Relaxed structures: In0.25Al0.75As/Al0.3125Ga0.6875As0.625Sb0.375 on GaAs(001)

Each layer is strained to the substrate's lattice, and an alloy is one quasirandom cell.

A superlattice of the two layers (Al26As39Ga15In7Sb9), relaxed in r2SCAN:
96
Lattice="7.9917 0 0 0 7.9917 0 0 0 35.6294" pbc="T T T"
Al 4.034 3.998 0.674
Al 7.948 4.082 0.729
Al 4.039 7.982 0.74
In 7.939 7.942 0.794
As 2.006 4.016 2.028
As 5.976 4.007 2.214
As 2.107 7.986 2.168
As 5.873 0.006 2.352
In 2.005 2.041 3.713
Al 5.977 2.032 3.719
In 2.03 5.963 3.739
Al 5.964 5.975 3.701
As 7.892 2.009 5.239
As 7.877 5.992 5.207
As 4.089 2.018 5.262
As 4.117 5.983 5.261
Al 7.941 4.015 6.641
Al 4.039 7.988 6.65
Al 7.945 7.981 6.636
Al 4.036 4.008 6.655
As 2 4.096 7.977
As 1.995 7.902 7.998
As 5.995 0.007 8.128
As 5.981 3.998 8.107
In 2.021 2.016 9.532
Al 5.976 2.018 9.526
Al 2.016 5.982 9.518
Al 5.98 5.982 9.524
As 7.983 5.891 10.898
As 7.88 2.109 10.99
As 4.012 5.989 10.983
As 4.114 2.006 11.082
Al 4.054 7.971 12.44
In 7.93 7.974 12.438
Al 4.044 4.02 12.47
Al 7.936 4.021 12.467
As 2.094 0.007 13.823
As 1.991 3.997 13.779
As 5.992 4.016 13.998
As 5.892 7.98 14.044
In 2.018 2.003 15.437
Al 5.975 1.996 15.44
In 1.991 5.997 15.423
Al 5.987 6.002 15.455
As 7.895 1.948 16.948
As 4.081 6.027 16.946
As 4.094 1.979 16.989
As 7.896 6.038 16.965
Ga 4.034 4.028 18.293
Ga 7.95 3.987 18.281
Ga 4.025 7.968 18.438
Al 7.965 0.002 18.457
Sb 2 3.996 19.847
Sb 5.99 4.011 19.935
As 2.009 7.967 19.859
As 5.986 7.966 19.918
Al 2.096 1.885 21.362
Al 5.893 1.886 21.402
Ga 1.993 6.062 21.419
Al 5.994 6.094 21.48
Sb 0.01 1.977 22.912
As 3.983 1.963 22.893
As 0.011 6.034 22.881
As 3.981 6.021 22.865
Ga 3.99 4.007 24.284
Al 3.986 7.976 24.321
Ga 0.006 4.111 24.386
Ga 0.009 7.892 24.431
As 2.029 4.035 25.772
As 5.963 4.035 25.765
As 5.962 7.949 25.758
As 2.03 7.953 25.772
Ga 1.995 1.985 27.122
Ga 5.997 1.981 27.121
Ga 2.084 6.009 27.238
Ga 5.911 6.01 27.237
Sb 3.992 1.96 28.739
As 3.995 6.058 28.725
Sb 0.004 1.933 28.759
Sb 0.005 6.028 28.78
Ga 3.991 4.12 30.127
Ga 0.008 3.975 30.304
Ga 3.989 7.889 30.349
Al 0.012 7.978 30.514
Sb 2.072 4.003 31.831
Sb 5.925 4.019 31.801
As 5.945 7.933 31.847
As 2.053 7.931 31.887
Al 2.174 1.885 33.342
Al 5.834 1.893 33.282
Ga 2.032 6.035 33.449
Al 5.971 6.061 33.412
Sb 7.976 2.065 34.724
As 7.971 5.944 34.796
As 4.033 1.956 34.913
As 4.029 6.021 34.903
